Relaxed structures: Fm-3m NaCl(100) on P213 FeSi(100)

5 cells of NaCl(100) on 4 of FeSi(100), with [031] along [010]; the film is strained by +0.2% and +0.2% in the plane and +0.2% along its normal. The learned potential PET-MAD placed the film on the substrate, for up to three pairs of terminations. DFT then relaxed up to 6 Å on each side of the interface, with the rest of the substrate held and the rest of the film rigid, and the same atoms of each slab alone.

The interface (35 Cl, 88 Fe, 35 Na and 88 Si atoms), relaxed in r2SCAN+rVV10:
246
Lattice="8.7973 0 0 0 8.7973 0 0 0 56" pbc="T T F"
Si 3.885 1.784 6.99
Si 8.283 1.784 6.99
Fe 1.69 2.608 7.024
Fe 6.089 2.608 7.024
Si 3.885 6.183 6.99
Si 8.283 6.183 6.99
Fe 1.69 7.007 7.024
Fe 6.089 7.007 7.024
Si 1.798 0.404 7.657
Si 6.197 0.404 7.657
Si 1.798 4.802 7.657
Si 6.197 4.802 7.657
Fe 3.938 3.939 7.867
Fe 8.337 3.939 7.867
Fe 3.938 8.338 7.867
Fe 8.337 8.338 7.867
Fe 0.479 1.694 9.098
Fe 4.878 1.694 9.098
Si 2.604 2.604 9.135
Si 7.003 2.604 9.135
Fe 0.479 6.093 9.098
Fe 4.878 6.093 9.098
Si 2.604 7.003 9.135
Si 7.003 7.003 9.135
Si 0.401 3.992 9.961
Si 4.8 3.992 9.961
Si 0.401 8.391 9.961
Si 4.8 8.391 9.961
Fe 2.691 0.493 10.053
Fe 7.09 0.493 10.053
Fe 2.691 4.891 10.053
Fe 7.09 4.891 10.053
Si 3.991 1.797 11.348
Si 8.39 1.797 11.348
Fe 1.706 2.692 11.251
Fe 6.105 2.692 11.251
Si 3.991 6.195 11.348
Si 8.39 6.195 11.348
Fe 1.706 7.09 11.251
Fe 6.105 7.09 11.251
Si 1.798 0.401 12.144
Si 6.197 0.401 12.144
Si 1.798 4.8 12.144
Si 6.197 4.8 12.144
Fe 3.902 3.902 12.239
Fe 8.301 3.902 12.239
Fe 3.902 8.301 12.239
Fe 8.301 8.301 12.239
Fe 0.497 1.703 13.445
Fe 4.895 1.703 13.445
Fe 0.497 6.101 13.445
Fe 4.895 6.101 13.445
Si 2.601 2.601 13.541
Si 6.999 2.601 13.541
Si 2.601 6.999 13.541
Si 6.999 6.999 13.541
Si 0.401 3.997 14.343
Si 4.8 3.997 14.343
Si 0.401 8.396 14.343
Si 4.8 8.396 14.343
Fe 2.696 0.497 14.439
Fe 7.095 0.497 14.439
Fe 2.696 4.895 14.439
Fe 7.095 4.895 14.439
Fe 1.703 2.696 15.645
Fe 6.101 2.696 15.645
Fe 1.703 7.095 15.645
Fe 6.101 7.095 15.645
Si 3.997 1.798 15.74
Si 8.396 1.798 15.74
Si 3.997 6.197 15.74
Si 8.396 6.197 15.74
Si 1.798 0.401 16.543
Si 6.197 0.401 16.543
Si 1.798 4.8 16.543
Si 6.197 4.8 16.543
Fe 3.902 3.902 16.638
Fe 8.301 3.902 16.638
Fe 3.902 8.301 16.638
Fe 8.301 8.301 16.638
Fe 0.497 1.703 17.844
Fe 4.895 1.703 17.844
Fe 0.497 6.101 17.844
Fe 4.895 6.101 17.844
Si 2.601 2.601 17.939
Si 6.999 2.601 17.939
Si 2.601 6.999 17.939
Si 6.999 6.999 17.939
Si 0.401 3.997 18.742
Si 4.8 3.997 18.742
Si 0.401 8.396 18.742
Si 4.8 8.396 18.742
Fe 2.696 0.497 18.837
Fe 7.095 0.497 18.837
Fe 2.696 4.895 18.837
Fe 7.095 4.895 18.837
Fe 1.703 2.696 20.043
Fe 6.101 2.696 20.043
Fe 1.703 7.095 20.043
Fe 6.101 7.095 20.043
Si 3.997 1.798 20.139
Si 8.396 1.798 20.139
Si 3.997 6.197 20.139
Si 8.396 6.197 20.139
Si 1.798 0.401 20.941
Si 6.197 0.401 20.941
Si 1.798 4.8 20.941
Si 6.197 4.8 20.941
Fe 3.902 3.902 21.037
Fe 8.301 3.902 21.037
Fe 3.902 8.301 21.037
Fe 8.301 8.301 21.037
Fe 0.497 1.703 22.243
Fe 4.895 1.703 22.243
Fe 0.497 6.101 22.243
Fe 4.895 6.101 22.243
Si 2.601 2.601 22.338
Si 6.999 2.601 22.338
Si 2.601 6.999 22.338
Si 6.999 6.999 22.338
Si 0.401 3.997 23.141
Si 4.8 3.997 23.141
Si 0.401 8.396 23.141
Si 4.8 8.396 23.141
Fe 2.696 0.497 23.236
Fe 7.095 0.497 23.236
Fe 2.696 4.895 23.236
Fe 7.095 4.895 23.236
Fe 1.703 2.696 24.442
Fe 6.101 2.696 24.442
Fe 1.703 7.095 24.442
Fe 6.101 7.095 24.442
Si 3.997 1.798 24.537
Si 8.396 1.798 24.537
Si 3.997 6.197 24.537
Si 8.396 6.197 24.537
Si 1.788 0.401 25.345
Si 6.186 0.399 25.339
Si 1.797 4.799 25.348
Si 6.197 4.798 25.346
Fe 3.909 3.906 25.433
Fe 8.31 3.904 25.429
Fe 3.898 8.303 25.427
Fe 8.302 8.299 25.423
Fe 0.49 1.703 26.633
Fe 4.886 1.706 26.631
Fe 0.496 6.103 26.635
Fe 4.891 6.107 26.632
Si 2.599 2.62 26.734
Si 7.001 2.612 26.721
Si 2.591 7.014 26.74
Si 6.998 7.006 26.733
Fe 2.681 0.51 27.594
Fe 7.086 0.493 27.565
Si 0.423 3.999 27.576
Si 4.817 4.019 27.581
Fe 2.704 4.915 27.598
Fe 7.117 4.911 27.587
Si 0.386 8.378 27.562
Si 4.773 8.387 27.558
Fe 1.733 2.644 28.822
Fe 6.138 2.649 28.803
Fe 1.695 7.045 28.826
Fe 6.082 7.034 28.817
Si 8.382 1.781 28.982
Si 3.978 1.872 28.974
Si 3.935 6.259 29.039
Si 8.383 6.172 29.072
Si 1.616 0.409 29.645
Si 6.054 0.404 29.575
Si 1.756 4.795 29.7
Si 6.221 4.787 29.663
Fe 8.335 3.929 29.795
Fe 3.987 4.051 29.803
Fe 8.199 8.378 29.799
Fe 3.844 8.494 29.803
Cl 8.514 2.868 32.093
Cl 3.795 0.293 32.218
Na 2.319 3.051 32.207
Cl 4.767 3.878 32.19
Na 4.447 6.518 32.199
Cl 7.497 7.97 32.196
Na 6.194 1.616 32.27
Na 8.043 5.406 32.36
Na 1.261 8.324 32.435
Cl 1.854 5.81 32.68
Na 3.597 0.568 35.117
Cl 6.186 1.525 35.065
Na 8.77 2.452 35.069
Cl 2.611 3.151 35.102
Na 5.212 4.11 35.077
Cl 7.853 5.069 35.104
Cl 4.507 6.759 35.075
Na 7.112 7.723 35.099
Cl 0.944 8.602 35.128
Na 1.8 5.864 35.245
Cl 3.541 0.621 37.894
Na 6.18 1.501 37.894
Cl 0.022 2.381 37.894
Na 2.661 3.26 37.894
Cl 5.3 4.14 37.894
Na 7.939 5.02 37.894
Cl 1.781 5.9 37.894
Na 4.421 6.779 37.894
Cl 7.06 7.659 37.894
Na 0.902 8.539 37.894
Na 3.541 0.621 40.674
Cl 6.18 1.501 40.674
Na 0.022 2.381 40.674
Cl 2.661 3.26 40.674
Na 5.3 4.14 40.674
Cl 7.939 5.02 40.674
Na 1.781 5.9 40.674
Cl 4.421 6.779 40.674
Na 7.06 7.659 40.674
Cl 0.902 8.539 40.674
Cl 3.541 0.621 43.454
Na 6.18 1.501 43.454
Cl 0.022 2.381 43.454
Na 2.661 3.26 43.454
Cl 5.3 4.14 43.454
Na 7.939 5.02 43.454
Cl 1.781 5.9 43.454
Na 4.421 6.779 43.454
Cl 7.06 7.659 43.454
Na 0.902 8.539 43.454
Cl 6.183 1.501 46.222
Cl 2.664 3.261 46.222
Cl 7.942 5.02 46.222
Cl 4.423 6.78 46.222
Cl 0.904 8.539 46.222
Na 3.553 0.616 46.252
Na 0.034 2.375 46.252
Na 5.313 4.135 46.252
Na 1.794 5.894 46.252
Na 7.072 7.654 46.252
Na 6.186 1.501 48.959
Na 2.667 3.26 48.959
Na 7.945 5.02 48.959
Na 4.426 6.779 48.959
Na 0.907 8.539 48.959
Cl 3.545 0.623 49.066
Cl 0.026 2.382 49.066
Cl 5.304 4.142 49.066
Cl 1.785 5.902 49.066
Cl 7.064 7.661 49.066

The strained slab of Fm-3m NaCl(100) alone (35 Cl and 35 Na atoms), relaxed in r2SCAN+rVV10:
70
Lattice="8.7973 0 0 0 8.7973 0 0 0 30.24" pbc="T T F"
Cl 3.545 0.619 6.739
Cl 0.026 2.379 6.731
Cl 5.305 4.137 6.734
Cl 1.785 5.897 6.734
Cl 7.065 7.659 6.734
Na 6.184 1.5 6.842
Na 2.665 3.259 6.842
Na 7.942 5.02 6.838
Na 4.425 6.779 6.838
Na 0.91 8.537 6.842
Na 3.547 0.618 9.54
Na 0.026 2.376 9.533
Na 5.304 4.138 9.534
Na 1.786 5.898 9.534
Na 7.066 7.655 9.533
Cl 6.184 1.498 9.573
Cl 2.664 3.258 9.572
Cl 7.944 5.017 9.571
Cl 4.426 6.775 9.568
Cl 0.906 8.536 9.571
Cl 3.544 0.617 12.337
Na 6.183 1.497 12.337
Cl 0.025 2.377 12.337
Na 2.664 3.256 12.337
Cl 5.304 4.136 12.337
Na 7.943 5.016 12.337
Cl 1.785 5.896 12.337
Na 4.424 6.775 12.337
Cl 7.063 7.655 12.337
Na 0.905 8.535 12.337
Na 3.544 0.617 15.117
Cl 6.183 1.497 15.117
Na 0.025 2.377 15.117
Cl 2.664 3.256 15.117
Na 5.304 4.136 15.117
Cl 7.943 5.016 15.117
Na 1.785 5.896 15.117
Cl 4.424 6.775 15.117
Na 7.063 7.655 15.117
Cl 0.905 8.535 15.117
Cl 3.544 0.617 17.897
Na 6.183 1.497 17.897
Cl 0.025 2.377 17.897
Na 2.664 3.256 17.897
Cl 5.304 4.136 17.897
Na 7.943 5.016 17.897
Cl 1.785 5.896 17.897
Na 4.424 6.775 17.897
Cl 7.063 7.655 17.897
Na 0.905 8.535 17.897
Na 3.557 0.612 20.695
Cl 6.186 1.497 20.665
Na 0.038 2.371 20.695
Cl 2.667 3.257 20.665
Na 5.316 4.131 20.695
Cl 7.945 5.016 20.665
Na 1.797 5.89 20.695
Cl 4.426 6.776 20.665
Na 7.076 7.65 20.695
Cl 0.908 8.535 20.665
Na 6.189 1.497 23.402
Na 2.67 3.256 23.402
Na 7.948 5.016 23.402
Na 4.429 6.775 23.402
Na 0.91 8.535 23.402
Cl 3.548 0.619 23.509
Cl 0.029 2.378 23.509
Cl 5.308 4.138 23.509
Cl 1.789 5.897 23.509
Cl 7.067 7.657 23.509
